Relaxed crystal structures

TiAl2 (P63/mmc), relaxed in r2SCAN:
{"group": "P6_3/mmc", "cell": {"a": 5.116, "c": 8.369}, "sites": [["Ti", "4f", "1/3", "2/3", 0.0636], ["Al", "2a", 0, 0, 0], ["Al", "6h", 0.8285, 0.657, 0.25]]}

NiAl2 (Fm-3m), relaxed in r2SCAN:
{"group": "Fm-3m", "cell": {"a": 5.638}, "sites": [["Ni", "4a", 0, 0, 0], ["Al", "8c", 0.25, 0.25, 0.25]]}

CaAl2 (Imma), relaxed in r2SCAN:
{"group": "Imma", "cell": {"a": 4.626, "b": 7.455, "c": 7.867}, "sites": [["Ca", "4e", 0, 0.25, 0.0444], ["Al", "8h", 0, 0.0598, 0.6618]]}

RhAl2 (Fd-3m), relaxed in r2SCAN:
{"group": "Fd-3m", "origin": 2, "cell": {"a": 11.261}, "sites": [["Rh", "32e", 0.2229, 0.2229, 0.2229], ["Al", "16c", 0, 0, 0], ["Al", "48f", 0.4232, 0.125, 0.125]]}

RhAl2 (Fm-3m), relaxed in r2SCAN:
{"group": "Fm-3m", "cell": {"a": 5.829}, "sites": [["Rh", "4a", 0, 0, 0], ["Al", "8c", 0.25, 0.25, 0.25]]}
